Relaxed structures from a DFT study of an adlayer of NH3 on Si-terminated PtSi(011) (axes b < a < c)

They can include metastable forms and reference structures, such as a clean host or a free molecule. Learned potentials proposed many of the starting structures, and made any amorphous part.

A slab (H18N6Pt48Si48), relaxed in rev-vdW-DF2 with the first 48 atoms held:
120
Lattice="13.2958 0 0 -5.9615 11.8844 0 0 0 25" pbc="T T F"
Si 6.135 1.099 6
Si 12.101 1.52 6
Si 1.321 4.07 6
Si 7.286 4.491 6
Si -3.494 7.041 6
Si 2.472 7.462 6
Si 4.988 10.012 6
Si -2.342 10.433 6
Pt 3.877 0.831 6.859
Pt 8.06 2.352 6.859
Pt -0.938 3.802 6.859
Pt 3.245 5.323 6.859
Pt 7.544 6.773 6.859
Pt -1.569 8.294 6.859
Pt 2.729 9.744 6.859
Pt 6.912 11.265 6.859
Pt 10.164 0.376 7.21
Pt 1.167 1.826 7.21
Pt 5.35 3.347 7.21
Pt 9.648 4.797 7.21
Pt 0.535 6.318 7.21
Pt 4.834 7.768 7.21
Pt -4.279 9.289 7.21
Pt 0.019 10.739 7.21
Si 7.906 0.108 8.069
Si 10.422 2.658 8.069
Si 3.091 3.079 8.069
Si 5.607 5.629 8.069
Si -1.723 6.051 8.069
Si 0.793 8.601 8.069
Si 6.758 9.022 8.069
Si -4.021 11.572 8.069
Si 4.608 0.151 9.099
Si 7.124 2.701 9.099
Si -0.206 3.122 9.099
Si 2.31 5.672 9.099
Si 8.275 6.093 9.099
Si -2.505 8.643 9.099
Si 3.461 9.065 9.099
Si 5.977 11.615 9.099
Pt 0.567 0.984 9.958
Pt 4.866 2.433 9.958
Pt 9.049 3.955 9.958
Pt 0.051 5.405 9.958
Pt 4.234 6.926 9.958
Pt 8.533 8.376 9.958
Pt -0.58 9.897 9.958
Pt 3.719 11.347 9.958
Pt 2.126 3.433 10.241
Pt 1.541 7.899 10.243
Pt 6.933 0.475 10.282
Pt 11.17 1.958 10.307
Pt 6.361 4.927 10.293
Pt -2.677 6.407 10.297
Pt 5.801 9.376 10.313
Pt -3.264 10.878 10.278
Si 2.893 1.292 11.112
Si 8.916 1.654 11.053
Si -1.942 4.26 11.108
Si 4.122 4.59 11.083
Si 6.542 7.229 11.082
Si -0.71 7.624 11.129
Si 1.674 10.208 11.078
Si 7.781 10.575 11.093
Si -0.462 1.234 12.263
Si 5.507 1.683 12.314
Si 8.047 4.219 12.254
Si 0.723 4.6 12.252
Si 3.247 7.164 12.258
Si 9.217 7.603 12.25
Si -1.537 10.134 12.309
Si 4.39 10.56 12.268
Pt 1.55 2.426 12.961
Pt 0.921 6.916 12.971
Pt -3.876 9.918 13.042
Pt 10.021 5.439 13.101
Pt 0.376 11.359 13.117
Pt 10.55 0.98 13.152
Pt 7.833 1.91 13.176
Pt 5.762 3.946 13.159
Pt 3.027 4.816 13.186
Pt 7.254 6.384 13.243
Pt 5.184 8.396 13.173
Pt 2.386 9.31 13.164
Pt 3.623 0.452 13.252
Pt -1.228 3.405 13.298
Pt -1.794 7.89 13.292
Pt 6.683 10.829 13.266
Si 1.321 0.21 13.937
Si 2.646 11.616 13.93
Si 9.761 3.173 13.982
Si -0.964 5.729 13.958
Si 4.954 6.095 13.951
Si 7.521 8.679 13.988
Si 3.823 2.729 14.331
Si 0.159 9.09 14.315
H 8.122 4.281 15.403
H 9.31 7.816 15.402
H 0.061 1.478 15.602
H 4.03 10.518 15.617
N 0.888 0.868 15.743
N 8.913 3.673 15.708
H 0.666 5.165 15.693
H 3.451 6.841 15.737
N 8.446 8.312 15.712
N -0.229 5.675 15.784
N 4.323 6.29 15.803
N 3.178 11.091 15.75
H 1.68 1.454 16.061
H -0.031 6.651 16.069
H 8.511 2.862 16.197
H 4.096 5.35 16.167
H -4.551 9.171 16.193
H 2.437 10.496 16.153
H 9.52 4.218 16.337
H 7.922 7.697 16.349
H 0.665 0.145 16.439
H 4.986 6.776 16.424
H 3.396 11.881 16.372
H -0.82 5.203 16.481

A slab (H18N6Pt48Si48), relaxed in rev-vdW-DF2 with the first 48 atoms held:
120
Lattice="13.2958 0 0 -5.9615 11.8844 0 0 0 25" pbc="T T F"
Si 6.135 1.099 6
Si 12.101 1.52 6
Si 1.321 4.07 6
Si 7.286 4.491 6
Si -3.494 7.041 6
Si 2.472 7.462 6
Si 4.988 10.012 6
Si -2.342 10.433 6
Pt 3.877 0.831 6.859
Pt 8.06 2.352 6.859
Pt -0.938 3.802 6.859
Pt 3.245 5.323 6.859
Pt 7.544 6.773 6.859
Pt -1.569 8.294 6.859
Pt 2.729 9.744 6.859
Pt 6.912 11.265 6.859
Pt 10.164 0.376 7.21
Pt 1.167 1.826 7.21
Pt 5.35 3.347 7.21
Pt 9.648 4.797 7.21
Pt 0.535 6.318 7.21
Pt 4.834 7.768 7.21
Pt -4.279 9.289 7.21
Pt 0.019 10.739 7.21
Si 7.906 0.108 8.069
Si 10.422 2.658 8.069
Si 3.091 3.079 8.069
Si 5.607 5.629 8.069
Si -1.723 6.051 8.069
Si 0.793 8.601 8.069
Si 6.758 9.022 8.069
Si -4.021 11.572 8.069
Si 4.608 0.151 9.099
Si 7.124 2.701 9.099
Si -0.206 3.122 9.099
Si 2.31 5.672 9.099
Si 8.275 6.093 9.099
Si -2.505 8.643 9.099
Si 3.461 9.065 9.099
Si 5.977 11.615 9.099
Pt 0.567 0.984 9.958
Pt 4.866 2.433 9.958
Pt 9.049 3.955 9.958
Pt 0.051 5.405 9.958
Pt 4.234 6.926 9.958
Pt 8.533 8.376 9.958
Pt -0.58 9.897 9.958
Pt 3.719 11.347 9.958
Pt 6.945 0.461 10.287
Pt 11.177 1.956 10.275
Pt 2.139 3.443 10.303
Pt 6.359 4.928 10.262
Pt -2.684 6.403 10.287
Pt 1.548 7.898 10.274
Pt 5.806 9.385 10.303
Pt -3.27 10.87 10.262
Si 2.831 1.286 11.111
Si 8.93 1.655 11.077
Si -1.938 4.254 11.06
Si 4.114 4.644 11.137
Si 6.499 7.228 11.111
Si -0.699 7.597 11.077
Si 1.729 10.196 11.06
Si 7.781 10.586 11.137
Si -0.347 1.206 12.307
Si 5.531 1.635 12.253
Si 8.046 4.207 12.261
Si 0.776 4.604 12.255
Si 3.32 7.148 12.307
Si 9.198 7.577 12.253
Si -1.583 10.149 12.261
Si 4.444 10.546 12.255
Pt 10.594 0.981 13.046
Pt 5.734 3.948 13.033
Pt 0.965 6.924 13.046
Pt -3.895 9.891 13.033
Pt 10.024 5.421 13.079
Pt 0.395 11.364 13.078
Pt 3.544 0.413 13.237
Pt 7.834 1.891 13.228
Pt 1.546 2.452 13.172
Pt -1.211 3.388 13.185
Pt 7.212 6.355 13.237
Pt -1.795 7.833 13.228
Pt 5.213 8.394 13.172
Pt 2.457 9.33 13.185
Pt 3.051 4.923 13.305
Pt 6.718 10.865 13.305
Si 3.835 2.729 13.937
Si 9.79 3.147 13.949
Si 7.502 8.671 13.937
Si 0.162 9.09 13.95
Si -0.945 5.685 13.955
Si 2.722 11.627 13.955
Si 1.317 0.185 14.364
Si 4.984 6.128 14.364
H 0.822 4.748 15.343
H 4.491 10.691 15.343
H 8.222 4.29 15.436
H -1.407 10.232 15.435
N 9.047 3.715 15.71
N -0.05 5.217 15.671
N -0.581 9.66 15.71
N 3.617 11.159 15.671
H 5.26 1.999 15.791
N 4.371 2.524 15.801
H 8.931 7.94 15.787
N 8.041 8.464 15.8
H 9.855 0.091 16.232
H 4.526 3.457 16.214
H 9.688 4.317 16.246
H -0.577 4.542 16.24
H 0.228 6.035 16.23
H 8.198 9.397 16.214
H 0.06 10.266 16.242
H 3.091 10.481 16.238
H 3.665 1.994 16.332
H 8.717 2.926 16.282
H 7.337 7.934 16.332
H -0.907 8.873 16.287

A slab (H24N8Pt48Si48), relaxed in rev-vdW-DF2 with the first 48 atoms held:
128
Lattice="13.2958 0 0 -5.9615 11.8844 0 0 0 25" pbc="T T F"
Si 6.135 1.099 6
Si 12.101 1.52 6
Si 1.321 4.07 6
Si 7.286 4.491 6
Si -3.494 7.041 6
Si 2.472 7.462 6
Si 4.988 10.012 6
Si -2.342 10.433 6
Pt 3.877 0.831 6.859
Pt 8.06 2.352 6.859
Pt -0.938 3.802 6.859
Pt 3.245 5.323 6.859
Pt 7.544 6.773 6.859
Pt -1.569 8.294 6.859
Pt 2.729 9.744 6.859
Pt 6.912 11.265 6.859
Pt 10.164 0.376 7.21
Pt 1.167 1.826 7.21
Pt 5.35 3.347 7.21
Pt 9.648 4.797 7.21
Pt 0.535 6.318 7.21
Pt 4.834 7.768 7.21
Pt -4.279 9.289 7.21
Pt 0.019 10.739 7.21
Si 7.906 0.108 8.069
Si 10.422 2.658 8.069
Si 3.091 3.079 8.069
Si 5.607 5.629 8.069
Si -1.723 6.051 8.069
Si 0.793 8.601 8.069
Si 6.758 9.022 8.069
Si -4.021 11.572 8.069
Si 4.608 0.151 9.099
Si 7.124 2.701 9.099
Si -0.206 3.122 9.099
Si 2.31 5.672 9.099
Si 8.275 6.093 9.099
Si -2.505 8.643 9.099
Si 3.461 9.065 9.099
Si 5.977 11.615 9.099
Pt 0.567 0.984 9.958
Pt 4.866 2.433 9.958
Pt 9.049 3.955 9.958
Pt 0.051 5.405 9.958
Pt 4.234 6.926 9.958
Pt 8.533 8.376 9.958
Pt -0.58 9.897 9.958
Pt 3.719 11.347 9.958
Pt 6.944 0.464 10.3
Pt 11.171 1.958 10.3
Pt 2.129 3.435 10.3
Pt 6.356 4.929 10.3
Pt -2.685 6.406 10.3
Pt 1.542 7.9 10.3
Pt 5.796 9.377 10.3
Pt -3.272 10.871 10.3
Si 2.872 1.289 11.084
Si 8.919 1.66 11.085
Si -1.942 4.26 11.085
Si 4.105 4.631 11.084
Si 6.54 7.231 11.084
Si -0.71 7.602 11.085
Si 1.725 10.202 11.085
Si 7.772 10.573 11.084
Si -0.422 1.236 12.257
Si 5.534 1.663 12.257
Si 8.06 4.207 12.257
Si 0.72 4.634 12.257
Si 3.245 7.178 12.257
Si 9.201 7.605 12.257
Si -1.569 10.149 12.257
Si 4.387 10.576 12.257
Pt 10.57 0.99 13.105
Pt 1.533 2.465 13.106
Pt 5.755 3.961 13.106
Pt 10.015 5.436 13.105
Pt 0.941 6.933 13.104
Pt 5.201 8.407 13.106
Pt -3.873 9.904 13.105
Pt 0.386 11.378 13.104
Pt 3.581 0.432 13.254
Pt 7.835 1.91 13.254
Pt -1.233 3.403 13.255
Pt 3.021 4.881 13.253
Pt 7.248 6.374 13.254
Pt -1.793 7.852 13.255
Pt 2.434 9.345 13.255
Pt 6.688 10.823 13.254
Si 1.293 0.201 14.003
Si 3.839 2.732 14.003
Si 9.774 3.172 14.004
Si -0.974 5.703 14.003
Si 4.96 6.143 14.003
Si 7.507 8.674 14.003
Si 0.146 9.114 14.004
Si 2.693 11.645 14.003
H -0.266 1.33 15.505
H 5.547 1.849 15.507
H 8.211 4.299 15.502
H 0.733 4.812 15.504
H 3.401 7.273 15.504
H 9.216 7.79 15.505
H -1.418 10.241 15.502
H 4.4 10.757 15.505
N 0.561 0.755 15.769
N 4.659 2.325 15.769
N 9.043 3.732 15.767
N -0.148 5.303 15.768
N 4.227 6.696 15.768
N 8.33 8.269 15.768
N -0.584 9.676 15.768
N 3.517 11.243 15.768
H 9.728 0.202 16.306
H 1.204 1.351 16.312
H 4.097 1.671 16.334
H 8.725 2.942 16.347
H 4.896 3.164 16.318
H 9.684 4.338 16.302
H -0.712 4.665 16.348
H 3.899 5.902 16.337
H 0.106 6.148 16.302
H 4.87 7.29 16.314
H 7.768 7.62 16.338
H -0.9 8.886 16.349
H 8.572 9.111 16.313
H 0.056 10.284 16.301
H 2.954 10.601 16.345
H -5.726 11.846 16.34

A slab (H24N8Pt48Si48), relaxed in rev-vdW-DF2 with the first 48 atoms held:
128
Lattice="13.2958 0 0 -5.9615 11.8844 0 0 0 25" pbc="T T F"
Si 6.135 1.099 6
Si 12.101 1.52 6
Si 1.321 4.07 6
Si 7.286 4.491 6
Si -3.494 7.041 6
Si 2.472 7.462 6
Si 4.988 10.012 6
Si -2.342 10.433 6
Pt 3.877 0.831 6.859
Pt 8.06 2.352 6.859
Pt -0.938 3.802 6.859
Pt 3.245 5.323 6.859
Pt 7.544 6.773 6.859
Pt -1.569 8.294 6.859
Pt 2.729 9.744 6.859
Pt 6.912 11.265 6.859
Pt 10.164 0.376 7.21
Pt 1.167 1.826 7.21
Pt 5.35 3.347 7.21
Pt 9.648 4.797 7.21
Pt 0.535 6.318 7.21
Pt 4.834 7.768 7.21
Pt -4.279 9.289 7.21
Pt 0.019 10.739 7.21
Si 7.906 0.108 8.069
Si 10.422 2.658 8.069
Si 3.091 3.079 8.069
Si 5.607 5.629 8.069
Si -1.723 6.051 8.069
Si 0.793 8.601 8.069
Si 6.758 9.022 8.069
Si -4.021 11.572 8.069
Si 4.608 0.151 9.099
Si 7.124 2.701 9.099
Si -0.206 3.122 9.099
Si 2.31 5.672 9.099
Si 8.275 6.093 9.099
Si -2.505 8.643 9.099
Si 3.461 9.065 9.099
Si 5.977 11.615 9.099
Pt 0.567 0.984 9.958
Pt 4.866 2.433 9.958
Pt 9.049 3.955 9.958
Pt 0.051 5.405 9.958
Pt 4.234 6.926 9.958
Pt 8.533 8.376 9.958
Pt -0.58 9.897 9.958
Pt 3.719 11.347 9.958
Pt 6.944 0.464 10.3
Pt 11.171 1.958 10.3
Pt 2.13 3.435 10.3
Pt 6.356 4.929 10.3
Pt -2.685 6.406 10.3
Pt 1.542 7.901 10.3
Pt 5.797 9.377 10.3
Pt -3.272 10.872 10.3
Si 2.873 1.289 11.085
Si 8.919 1.66 11.085
Si -1.942 4.26 11.085
Si 4.105 4.631 11.085
Si 6.54 7.231 11.085
Si -0.709 7.603 11.085
Si 1.726 10.203 11.085
Si 7.772 10.574 11.085
Si -0.421 1.237 12.257
Si 5.535 1.664 12.257
Si 8.06 4.208 12.257
Si 0.721 4.635 12.257
Si 3.246 7.179 12.257
Si 9.202 7.606 12.257
Si -1.568 10.15 12.257
Si 4.388 10.577 12.257
Pt 10.571 0.992 13.104
Pt 1.534 2.466 13.104
Pt 5.757 3.963 13.104
Pt 10.016 5.437 13.104
Pt 0.942 6.934 13.104
Pt 5.202 8.408 13.104
Pt -3.872 9.905 13.103
Pt 0.387 11.379 13.104
Pt 3.582 0.434 13.256
Pt 7.836 1.911 13.256
Pt -1.232 3.405 13.256
Pt 3.022 4.882 13.256
Pt 7.249 6.376 13.256
Pt -1.792 7.853 13.256
Pt 2.435 9.347 13.256
Pt 6.689 10.824 13.256
Si 1.294 0.202 14.004
Si 3.841 2.733 14.004
Si 9.775 3.174 14.004
Si -0.973 5.704 14.004
Si 4.961 6.144 14.004
Si 7.509 8.675 14.004
Si 0.147 9.116 14.004
Si 2.694 11.646 14.004
H -0.262 1.34 15.502
H 5.555 1.854 15.504
H 8.218 4.309 15.502
H 0.739 4.821 15.504
H 3.405 7.281 15.503
H 9.22 7.787 15.501
H -1.409 10.25 15.504
H 4.407 10.765 15.504
N 0.565 0.765 15.768
N 4.669 2.334 15.768
N 9.046 3.736 15.768
N -0.145 5.305 15.768
N 4.233 6.707 15.768
N 8.341 8.279 15.767
N -0.581 9.678 15.768
N 3.523 11.248 15.768
H 9.731 0.208 16.306
H 1.209 1.363 16.306
H 4.11 1.687 16.343
H 8.723 2.947 16.346
H 4.913 3.178 16.308
H 9.69 4.337 16.305
H -0.705 4.662 16.346
H 3.909 5.918 16.346
H 0.104 6.15 16.305
H 4.878 7.307 16.305
H -0.903 8.889 16.347
H 8.599 9.126 16.296
H 0.063 10.279 16.304
H 2.962 10.604 16.346
H -5.723 11.86 16.344
H 7.778 7.645 16.353
